Relaxed structures from a DFT study of a Ga dangling bond (backed by two As and one O) near the interface of Al2O3 on cation-terminated In0.5Ga0.5As(001)

They can include metastable forms and reference structures, such as a clean host or a free molecule. Learned potentials proposed many of the starting structures, and made any amorphous part.

A reaction's end (Al58As48Ga28H2In28O98, charge +1, net moment 1 μB), relaxed in r2SCAN:
262
Lattice="11.849 0 0 0 11.7451 0 0.4268 0.5867 31.418" pbc="T T T"
Ga 9.129 3.105 0.129
O 7.839 10.501 0.134
Ga 2.226 3.114 0.15
In 11.463 6.464 0.247
In 0.223 11.582 0.264
In 6.14 11.743 0.483
As 4.621 3.856 0.682
Ga 2.905 9.098 0.842
Ga 8.84 9.096 0.823
As 7.702 1.724 1.664
As 10.216 4.681 1.706
As 7.382 7.33 1.748
As 1.589 7.342 1.802
As 1.494 1.529 1.857
As 10.399 10.532 2.003
As 4.388 10.589 2.005
In 5.871 3.136 3.015
In 11.802 3.181 3.206
Ga 8.978 0.286 3.285
Ga 3.054 5.968 3.321
Ga 8.799 6.008 3.257
In 0.101 8.931 3.349
In 5.911 8.898 3.319
Ga 2.965 0.27 3.406
As 7.563 10.476 4.643
As 4.375 1.773 4.706
As 1.58 4.575 4.726
As 7.401 4.57 4.663
As 10.223 7.491 4.693
As 10.244 1.764 4.762
As 4.257 7.564 4.8
As 1.624 10.484 4.794
In 5.967 0.21 6.137
In 11.85 0.251 6.2
Ga 2.971 3.175 6.208
Ga 8.824 3.175 6.189
In 5.916 6.1 6.196
In 11.842 6.079 6.198
Ga 8.909 9.027 6.152
Ga 2.979 9.072 6.284
As 10.226 4.618 7.646
As 7.541 7.58 7.629
As 10.26 10.493 7.629
As 1.627 1.7 7.659
As 7.523 1.679 7.655
As 4.336 4.629 7.664
As 1.596 7.564 7.661
As 4.374 10.543 7.674
Ga 8.918 0.221 9.11
Ga 3.001 0.254 9.133
In 5.95 3.175 9.133
In 11.859 3.171 9.12
Ga 2.982 6.107 9.111
Ga 8.912 6.124 9.103
In 5.958 9.048 9.13
In 11.853 9.045 9.127
As 4.359 1.718 10.597
As 10.288 1.68 10.586
As 1.604 4.675 10.568
As 7.563 4.669 10.572
As 4.367 7.545 10.575
As 10.285 7.553 10.592
As 1.612 10.527 10.562
As 7.567 10.508 10.585
In 6.017 0.287 12.047
Ga 2.986 3.221 12.006
Ga 8.952 3.211 12.018
Ga 2.968 9.023 11.977
Ga 8.923 9.022 12.041
In 11.897 0.237 12.09
In 6.002 6.133 12.09
In 11.901 6.128 12.104
As 4.363 10.489 13.36
As 1.62 1.81 13.486
As 7.602 1.802 13.499
As 4.375 4.642 13.492
As 10.28 10.467 13.505
As 10.327 4.62 13.554
As 1.637 7.635 13.555
As 7.62 7.575 13.584
Ga 3.054 12.018 14.741
Ga 8.979 0.294 14.893
Ga 3.036 6.123 14.934
In 5.971 9.143 14.899
In 5.946 3.195 15.012
In 11.916 3.216 15.117
Ga 8.997 6.058 15.065
In 11.79 8.993 15.072
As 1.596 10.706 16.2
As 4.489 1.46 16.326
As 7.455 10.768 16.304
As 4.493 7.561 16.374
As 10.365 1.574 16.501
As 7.628 4.541 16.525
As 1.765 4.712 16.486
As 10.37 7.432 16.679
Ga 2.912 9.072 17.389
Ga 8.772 9.129 17.49
Ga 3.091 2.923 17.619
In 6.43 6.467 17.779
In 0.449 0.501 18.016
Ga 8.887 2.836 17.995
O 1.545 8.017 18.137
In 6.106 0.413 18.272
In 0.503 6.21 18.288
O 7.39 8.186 18.382
O 1.645 2.14 18.579
O 7.873 1.512 18.926
O 4.371 3.35 18.927
H 9.66 3.732 19
O 2.841 10.048 19.067
O 8.781 10.186 19.115
O 3.426 6.049 19.487
O 4.369 0.728 19.595
Al 1.387 9.004 19.569
Al 7.252 9.326 19.746
O 5.759 10.276 19.665
O 0.779 4.656 19.752
Al 4.629 4.859 19.763
O 6.122 5.849 19.778
O 11.538 9.367 19.814
O 11.707 11.789 19.956
Al 1.199 2.986 20.059
Al 10.232 10.674 20.112
Al 4.073 10.811 20.124
O 11.853 6.999 20.464
Al 4.419 2.271 20.566
Al 8.062 1.502 20.744
O 11.517 2.532 20.812
O 6.323 2.23 20.901
O 2.322 8.349 20.927
Al 3.164 6.846 20.967
O 9.626 0.525 21.113
O 2.651 2.963 21.075
Al 0.533 5.55 21.233
O 7.258 8.244 21.186
Al 6.265 6.744 21.335
Al 11.065 8.381 21.323
O 4.81 4.057 21.357
O 9.656 9.588 21.412
O 8.622 3.128 21.495
Al 11.484 0.877 21.619
O 3.248 10.651 21.78
Al 10.354 3.322 21.931
Al 6.768 3.723 21.894
O 7.399 11.963 21.933
O 2.197 5.698 21.979
O 4.617 6.966 21.963
O 4.351 1.236 22.176
O 11.035 4.941 22.217
O 6.998 5.474 22.34
O 1.308 0.957 22.388
Al 3.142 4.112 22.413
Al 2.221 9.28 22.441
O 9.96 7.43 22.455
Al 8.558 8.595 22.483
O 0.402 9.097 22.51
Al 6.034 1.132 22.605
Al 9.037 11.531 22.801
Al 2.928 12.124 22.822
O 10.922 11.495 23.04
O 11.074 2.359 23.246
O 6.578 2.742 23.355
Al 10.369 6.07 23.464
O 1.683 3.783 23.598
O 2.952 8.139 23.613
O 4.23 4.787 23.677
O 8.621 10.002 23.664
Al 1.107 2.103 23.779
Al 3.885 6.6 23.762
O 7.67 7.728 23.825
Al 11.881 10.274 23.8
O 8.889 1.196 23.966
Al 7.371 6.023 24.013
O 1.871 10.384 24.044
O 9.043 5.209 24.214
O 6.204 0.515 24.391
O 2.863 1.315 24.366
O 11.845 6.404 24.412
Al 7.38 1.822 24.602
Al 1.273 5.149 24.709
O 5.351 6.841 24.709
Al 10.387 1.698 24.876
Al 2.488 9.031 25.07
Al 8.249 8.979 25.085
O 12.168 1.509 25.241
Al 5.13 4.705 25.205
O 6.892 4.825 25.225
O 2.72 5.983 25.241
O 11.109 9.606 25.233
O 6.428 9.597 25.384
O 9.556 7.608 25.517
Al 8.62 4.168 25.673
Al 11.494 7.819 25.665
O 10.311 3.37 25.762
Al 3.774 1.513 25.868
Al 5.476 8.198 25.853
Al 6.131 11.267 25.861
O 4.728 3.067 25.953
O 7.893 2.557 26.074
O 1.334 8.366 26.194
O 3.816 8.814 26.189
O 9.844 0.534 26.288
O 1.123 4.351 26.3
O 4.638 11.865 26.58
O 8.676 9.73 26.688
Al 10.368 10.533 26.698
Al 0.832 1.099 26.838
O 4.651 5.413 26.876
Al 11.495 3.705 27.044
Al 2.726 5.172 26.988
O 11.23 6.636 27.013
Al 9.467 6.687 27.013
O 6.663 7.523 27.042
O 2.479 1.568 27.137
O 12.178 11.231 27.065
O 8.842 5.063 27.212
O 7.011 12.089 27.21
Al 8.532 1.282 27.342
Al 2.686 8.155 27.574
Al 4.987 3.721 27.698
O 11.707 2.146 27.928
O 2.009 6.501 27.965
Al 7.71 8.854 28.017
Al 5.701 6.384 28.086
O 3.24 3.893 28.184
O 10.9 9.507 28.236
O 6.407 4.655 28.438
Al 12.191 6.265 28.403
O 8.948 7.471 28.44
O 4.251 7.61 28.375
O 6.15 9.757 28.448
Al 5.477 12.171 28.363
O 5.018 2.175 28.51
O 8.976 2.666 28.494
O 11.738 4.569 28.627
Al 0.45 10.466 28.614
Al 3.191 2.058 28.734
Al 8.156 4.222 28.659
O 2.051 9.594 28.668
O 9.278 12.05 28.836
Al 10.558 1.476 29.183
O 3.752 12.004 29.186
Al 5.258 8.614 29.413
Al 10.067 8.476 29.451
O 8.513 9.5 29.507
O 6.271 7.166 29.697
O 11.541 7.237 29.651
O 11.858 11.867 29.707
Al 3.076 10.55 29.778
Al 8.094 11.146 29.776
O 6.563 12.065 29.838
Al 0.551 3.584 29.944
O 2.024 2.503 30.064
O 8.473 4.72 30.37
O 10.919 2.676 30.556
O 4.232 9.43 30.568
O 1.236 4.776 31.068
O 10.417 8.691 31.214
H 5.643 3.272 31.318
In 7.052 6.123 31.278
O 2.133 10.745 31.258

A reaction's end (Al58As48Ga28H2In28O98, charge +1, net moment 1 μB), relaxed in r2SCAN:
262
Lattice="11.849 0 0 0 11.7451 0 0.4268 0.5867 31.418" pbc="T T T"
In 0.474 0.116 0.042
In 6.545 5.623 0.007
Ga 9.114 3.133 0.094
O 7.888 10.596 0.126
Ga 2.668 3.308 0.228
In 11.451 6.606 0.264
In 6.147 0.067 0.445
Ga 8.991 9.279 0.838
Ga 2.928 9.175 0.854
As 4.398 4.744 1.51
As 7.667 1.812 1.657
As 10.276 4.717 1.658
As 7.555 7.467 1.739
As 1.698 1.664 1.822
As 1.568 7.47 1.827
As 10.564 10.785 1.879
As 4.443 10.637 2.006
In 0.071 3.224 3.11
In 5.943 3.276 3.068
Ga 9.04 0.37 3.222
Ga 3.129 6.087 3.185
Ga 8.906 6.08 3.24
In 6.024 8.966 3.272
In 0.102 9.121 3.306
Ga 3.027 0.354 3.394
As 1.711 4.639 4.628
As 7.656 10.544 4.622
As 4.482 1.81 4.715
As 10.331 1.849 4.709
As 7.544 4.633 4.689
As 4.359 7.602 4.727
As 10.318 7.583 4.671
As 1.707 10.548 4.79
In 6.059 0.254 6.13
In 0.118 6.133 6.113
Ga 8.981 9.083 6.136
In 11.911 0.319 6.158
Ga 3.061 3.227 6.162
Ga 8.945 3.237 6.187
In 6 6.144 6.167
Ga 3.052 9.086 6.233
As 7.614 1.733 7.642
As 1.693 1.76 7.626
As 4.406 4.686 7.641
As 10.346 4.698 7.615
As 1.673 7.603 7.642
As 7.605 7.635 7.614
As 4.443 10.569 7.636
As 10.329 10.559 7.611
Ga 3.057 0.288 9.097
Ga 8.983 0.269 9.11
In 6.014 3.217 9.107
In 11.932 3.219 9.105
Ga 3.047 6.146 9.107
Ga 8.987 6.171 9.081
In 6.014 9.088 9.121
In 11.913 9.087 9.095
As 7.626 4.71 10.548
As 1.664 10.566 10.54
As 10.351 1.735 10.576
As 4.412 1.757 10.568
As 1.665 4.713 10.566
As 4.422 7.59 10.571
As 10.344 7.604 10.578
As 7.621 10.548 10.576
In 6.054 0.319 12.039
Ga 3.036 3.245 12.01
Ga 8.996 3.248 12.02
Ga 3.006 9.057 11.979
Ga 8.966 9.056 12.045
In 11.941 0.268 12.082
In 6.051 6.159 12.082
In 11.942 6.159 12.101
As 4.397 10.523 13.355
As 1.658 1.837 13.484
As 7.635 1.832 13.491
As 4.417 4.674 13.489
As 10.321 10.502 13.502
As 10.361 4.659 13.553
As 7.657 7.602 13.579
As 1.671 7.664 13.554
Ga 3.079 0.29 14.757
Ga 8.997 0.314 14.901
Ga 3.059 6.14 14.948
In 5.989 9.158 14.904
In 5.976 3.215 15.021
In 11.936 3.233 15.122
Ga 9.023 6.086 15.084
In 11.811 9.01 15.083
As 1.613 10.723 16.208
As 4.508 1.486 16.33
As 7.461 10.788 16.303
As 4.505 7.582 16.384
As 10.376 1.596 16.502
As 7.65 4.561 16.534
As 1.775 4.728 16.492
As 10.387 7.457 16.69
Ga 2.909 9.077 17.413
Ga 8.765 9.138 17.503
Ga 3.081 2.924 17.635
In 6.425 6.465 17.805
In 0.438 0.495 18.034
Ga 8.888 2.834 18.016
O 1.532 8.028 18.146
In 6.095 0.412 18.303
In 0.52 6.207 18.331
O 7.386 8.188 18.389
O 1.63 2.14 18.579
O 7.868 1.507 18.926
O 4.354 3.349 18.935
H 9.657 3.73 19.019
O 2.828 10.045 19.085
O 8.762 10.193 19.117
O 3.381 6.036 19.504
O 4.343 0.721 19.59
Al 1.37 9.008 19.589
O 5.748 10.278 19.667
O 0.752 4.635 19.767
Al 4.594 4.854 19.785
O 6.084 5.849 19.789
Al 7.241 9.32 19.766
O 11.516 9.35 19.827
O 11.685 11.777 19.959
Al 1.174 2.966 20.074
Al 10.212 10.66 20.13
Al 4.058 10.807 20.147
O 11.817 6.969 20.464
Al 4.4 2.261 20.578
Al 8.041 1.486 20.752
O 11.487 2.515 20.812
O 6.3 2.214 20.892
O 2.29 8.333 20.941
Al 3.124 6.826 20.994
O 9.603 0.503 21.115
O 2.627 2.94 21.083
O 7.22 8.227 21.193
Al 0.488 5.524 21.255
Al 11.03 8.353 21.332
O 4.78 4.036 21.368
Al 6.227 6.728 21.362
O 9.613 9.552 21.404
O 8.593 3.109 21.497
Al 11.45 0.865 21.644
O 3.221 10.626 21.795
Al 10.322 3.298 21.941
Al 6.737 3.699 21.907
O 7.371 11.931 21.914
O 2.154 5.672 21.991
O 4.578 6.938 21.981
O 4.333 1.203 22.165
O 10.988 4.919 22.234
O 1.281 0.932 22.383
Al 3.098 4.087 22.435
O 6.956 5.449 22.355
O 9.925 7.401 22.464
Al 8.523 8.563 22.494
O 0.366 9.061 22.514
Al 2.184 9.255 22.467
Al 6.012 1.093 22.61
Al 9.005 11.5 22.808
Al 2.902 12.11 22.818
O 10.888 11.447 23.031
O 11.04 2.314 23.237
O 6.545 2.702 23.355
Al 10.306 6.041 23.49
O 1.633 3.753 23.602
O 2.91 8.103 23.63
O 4.19 4.753 23.694
O 8.578 9.971 23.668
Al 1.078 2.064 23.792
Al 3.836 6.562 23.803
O 7.633 7.692 23.826
Al 11.834 10.228 23.815
O 8.857 1.177 23.947
Al 7.296 5.994 24.044
O 1.821 10.338 24.063
O 8.977 5.18 24.235
O 6.193 0.464 24.374
O 2.828 1.292 24.355
O 11.785 6.366 24.434
Al 7.351 1.785 24.605
Al 1.213 5.112 24.726
O 5.316 6.809 24.727
Al 10.341 1.675 24.891
Al 8.201 8.941 25.094
Al 2.431 8.985 25.095
O 12.12 1.451 25.229
Al 5.068 4.644 25.238
O 6.828 4.782 25.246
O 11.047 9.553 25.233
O 2.662 5.943 25.251
O 6.38 9.543 25.389
O 9.499 7.561 25.548
Al 8.564 4.139 25.703
Al 11.432 7.77 25.701
O 10.264 3.354 25.772
Al 6.1 11.222 25.848
Al 3.72 1.458 25.881
Al 5.424 8.157 25.89
O 4.657 3.02 25.963
O 7.853 2.52 26.075
O 1.273 8.315 26.212
O 3.757 8.755 26.215
O 9.774 0.493 26.265
O 1.063 4.303 26.306
O 4.595 11.797 26.539
O 8.616 9.695 26.695
Al 10.31 10.502 26.695
Al 0.764 1.046 26.838
O 4.563 5.354 26.903
Al 2.649 5.103 27.018
O 11.166 6.563 27.046
O 2.42 1.487 27.121
Al 11.444 3.663 27.081
Al 9.402 6.645 27.05
O 6.596 7.468 27.081
O 12.12 11.171 27.059
O 6.968 12.045 27.201
O 8.756 5.031 27.253
Al 8.483 1.263 27.358
Al 2.625 8.093 27.595
Al 4.888 3.657 27.733
O 11.576 2.069 27.868
O 1.945 6.449 27.982
Al 7.652 8.828 28.032
Al 5.625 6.325 28.124
O 3.132 3.807 28.209
O 10.841 9.446 28.21
Al 5.435 12.097 28.348
Al 12.134 6.202 28.442
O 4.189 7.556 28.407
O 6.08 9.707 28.445
O 4.94 2.086 28.469
O 8.851 2.65 28.543
O 6.301 4.604 28.474
O 8.885 7.454 28.464
Al 12.227 10.415 28.618
Al 8.046 4.205 28.715
O 11.768 4.492 28.682
O 1.976 9.52 28.689
Al 3.106 1.95 28.752
O 9.25 12.032 28.808
O 3.731 11.898 29.146
Al 10.553 1.424 29.213
Al 5.212 8.561 29.43
Al 10.011 8.466 29.456
O 8.454 9.487 29.527
O 6.204 7.107 29.745
O 11.453 7.177 29.677
O 11.757 11.776 29.714
Al 3.04 10.469 29.759
Al 8.087 11.146 29.78
O 6.535 12.023 29.828
O 1.748 2.135 29.921
Al 0.653 3.534 30.011
O 8.346 4.739 30.434
O 10.908 2.676 30.571
O 4.196 9.378 30.587
H 4.156 3.265 30.691
O 1.495 4.649 31.071
O 10.478 8.808 31.18
O 2.15 10.778 31.248

A reaction's end (Al58As48Ga28H2In28O98, charge +1, net moment 1 μB), relaxed in r2SCAN:
262
Lattice="11.849 0 0 0 11.7451 0 0.4268 0.5867 31.418" pbc="T T T"
In 0.423 0.09 0.004
Ga 9.214 3.094 0.054
O 7.897 10.593 0.095
In 11.4 6.597 0.289
In 6.153 0.032 0.422
Ga 2.2 3.506 0.712
H 4.502 5.751 0.722
Ga 2.921 9.189 0.865
Ga 8.956 9.27 0.868
As 7.669 1.822 1.58
As 4.072 4.718 1.74
As 10.212 4.728 1.689
As 1.491 7.537 1.847
As 7.462 7.566 1.804
As 1.493 1.591 1.929
As 10.522 10.809 1.867
As 4.407 10.69 2.003
In 6.056 3.309 3.049
Ga 8.978 0.374 3.216
In 11.76 3.259 3.264
Ga 8.849 6.172 3.25
In 5.958 9.05 3.348
In 0.047 9.19 3.342
Ga 3.031 0.391 3.441
Ga 2.835 6.16 3.377
As 4.462 1.92 4.685
As 7.513 4.72 4.714
As 10.271 7.64 4.698
As 7.596 10.611 4.675
As 10.217 1.82 4.777
As 1.546 4.655 4.782
As 4.279 7.633 4.753
As 1.674 10.602 4.813
In 5.996 0.337 6.157
In 11.869 0.339 6.211
Ga 3.02 3.264 6.21
Ga 8.866 3.267 6.228
In 5.926 6.189 6.203
In 11.843 6.207 6.226
Ga 8.925 9.127 6.163
Ga 2.996 9.124 6.266
As 7.553 7.671 7.633
As 4.398 10.612 7.646
As 10.282 10.578 7.644
As 1.655 1.791 7.654
As 7.55 1.779 7.69
As 4.361 4.716 7.679
As 10.259 4.715 7.67
As 1.622 7.653 7.685
Ga 3.015 0.312 9.116
Ga 8.939 0.299 9.127
In 11.889 3.251 9.132
Ga 3.001 6.183 9.128
Ga 8.916 6.201 9.115
In 5.97 9.132 9.135
In 11.865 9.124 9.144
In 5.963 3.257 9.16
As 4.37 1.772 10.592
As 10.315 1.753 10.592
As 1.629 4.743 10.583
As 7.58 4.742 10.591
As 4.389 7.618 10.582
As 10.298 7.62 10.6
As 1.632 10.598 10.569
As 7.586 10.577 10.593
Ga 2.998 3.266 12.014
Ga 8.966 3.268 12.029
Ga 2.978 9.079 11.984
In 6.023 0.342 12.053
In 11.907 0.294 12.1
In 6.009 6.195 12.106
In 11.906 6.182 12.112
Ga 8.931 9.079 12.051
As 4.376 10.534 13.365
As 7.615 1.847 13.502
As 1.634 1.855 13.497
As 4.387 4.686 13.495
As 10.293 10.515 13.512
As 10.34 4.667 13.563
As 7.633 7.625 13.595
As 1.647 7.682 13.559
Ga 3.059 0.304 14.749
Ga 8.982 0.331 14.901
Ga 3.037 6.155 14.938
In 5.971 9.178 14.911
In 5.953 3.229 15.015
In 11.92 3.25 15.126
Ga 9.002 6.094 15.076
In 11.791 9.024 15.08
As 1.607 10.724 16.206
As 4.505 1.482 16.321
As 7.466 10.789 16.313
As 4.494 7.586 16.378
As 10.374 1.602 16.504
As 7.638 4.563 16.528
As 1.774 4.734 16.491
As 10.379 7.453 16.686
Ga 2.902 9.077 17.402
Ga 8.768 9.132 17.497
Ga 3.089 2.926 17.611
In 6.417 6.471 17.785
In 0.44 0.498 18.021
Ga 8.889 2.845 18.003
O 1.538 8.018 18.146
In 6.105 0.409 18.277
In 0.505 6.205 18.307
O 7.384 8.186 18.38
O 1.647 2.134 18.565
O 7.888 1.499 18.914
O 4.367 3.337 18.924
H 9.648 3.747 19.012
O 2.831 10.036 19.084
O 8.779 10.171 19.127
O 3.418 6.032 19.499
O 4.359 0.705 19.579
Al 1.384 8.991 19.59
O 5.753 10.257 19.674
O 0.785 4.633 19.752
Al 4.623 4.842 19.768
O 6.111 5.838 19.778
Al 7.247 9.311 19.759
O 11.528 9.333 19.831
O 11.71 11.756 19.953
Al 1.199 2.962 20.053
Al 10.234 10.644 20.122
Al 4.072 10.791 20.134
O 11.846 6.965 20.469
Al 4.416 2.248 20.552
Al 8.07 1.466 20.732
O 11.513 2.5 20.787
O 6.323 2.189 20.878
O 2.318 8.322 20.942
Al 3.16 6.82 20.986
O 9.633 0.489 21.109
O 2.649 2.932 21.073
Al 0.532 5.517 21.238
O 7.25 8.213 21.187
Al 6.257 6.713 21.346
Al 11.055 8.345 21.333
O 4.811 4.022 21.354
O 9.642 9.561 21.429
O 8.619 3.091 21.481
Al 11.475 0.851 21.627
O 3.248 10.611 21.797
Al 10.35 3.285 21.911
Al 6.76 3.679 21.882
O 7.397 11.905 21.893
O 2.194 5.664 21.989
O 4.613 6.93 21.984
O 4.356 1.199 22.146
O 11.033 4.901 22.212
O 6.991 5.427 22.33
O 1.308 0.913 22.367
Al 3.135 4.074 22.419
O 9.949 7.387 22.461
Al 8.543 8.547 22.488
O 0.393 9.048 22.515
Al 2.213 9.241 22.469
Al 6.038 1.078 22.571
Al 9.032 11.461 22.784
Al 2.934 12.103 22.795
O 10.914 11.44 23.045
O 11.071 2.295 23.206
O 6.573 2.683 23.334
Al 10.358 6.018 23.463
O 1.667 3.738 23.591
O 2.935 8.085 23.635
O 4.219 4.737 23.685
O 8.589 9.947 23.674
Al 1.108 2.051 23.765
Al 3.864 6.545 23.783
O 7.648 7.661 23.818
Al 11.862 10.212 23.814
O 8.879 1.147 23.925
Al 7.369 5.951 24.006
O 1.843 10.315 24.075
O 9.031 5.137 24.188
O 2.861 1.282 24.336
O 6.207 12.187 24.347
O 11.822 6.34 24.431
Al 7.373 1.757 24.574
Al 1.258 5.088 24.722
Al 10.381 1.624 24.839
O 5.314 6.766 24.757
Al 8.217 8.905 25.088
Al 2.456 8.964 25.1
O 12.158 1.421 25.2
Al 5.106 4.677 25.235
O 6.876 4.764 25.219
O 11.072 9.515 25.224
O 2.704 5.914 25.266
O 6.393 9.511 25.389
O 9.519 7.525 25.538
Al 8.615 4.096 25.645
O 10.305 3.301 25.732
Al 11.465 7.741 25.691
Al 6.11 11.198 25.814
Al 3.755 1.461 25.852
Al 5.439 8.124 25.899
O 7.882 2.485 26.05
O 4.692 3.022 25.964
O 1.302 8.285 26.216
O 3.78 8.737 26.227
O 9.818 12.189 26.225
O 1.105 4.273 26.299
O 4.621 11.799 26.525
O 8.638 9.653 26.692
Al 10.335 10.458 26.678
Al 0.807 1.011 26.802
O 4.609 5.333 26.933
Al 11.476 3.631 27.044
Al 2.684 5.081 27.026
Al 9.433 6.619 27.042
O 12.16 11.136 27.026
O 2.455 1.479 27.102
O 11.196 6.558 27.05
O 6.627 7.442 27.083
O 8.83 4.985 27.185
O 6.99 12.006 27.171
Al 8.521 1.189 27.294
Al 2.655 8.062 27.599
Al 4.94 3.634 27.727
O 11.652 2.048 27.854
O 1.969 6.419 27.995
Al 7.663 8.795 28.023
Al 5.676 6.294 28.139
O 3.178 3.789 28.234
O 10.865 9.422 28.203
Al 5.456 12.074 28.325
O 6.396 4.551 28.449
Al 12.152 6.188 28.45
O 4.217 7.528 28.421
O 4.97 2.073 28.502
O 8.975 2.562 28.458
O 8.904 7.405 28.474
O 6.096 9.675 28.461
Al 8.155 4.118 28.609
O 11.788 4.468 28.649
Al 0.413 10.386 28.585
Al 3.137 1.921 28.729
O 2.002 9.493 28.689
O 9.274 11.957 28.76
Al 10.542 1.405 29.138
O 3.75 11.869 29.119
Al 10.029 8.45 29.45
Al 5.234 8.526 29.455
O 8.463 9.447 29.517
O 11.477 7.175 29.685
O 11.789 11.765 29.655
O 6.226 7.064 29.757
Al 3.061 10.449 29.756
Al 8.099 11.111 29.751
O 6.556 12.005 29.8
Al 0.671 3.486 29.947
O 1.859 2.161 29.983
O 8.666 4.67 30.224
O 10.975 2.599 30.543
O 4.205 9.357 30.606
O 1.343 4.71 31.042
In 7.448 6.223 31.229
O 10.418 8.764 31.202
O 2.162 10.793 31.235
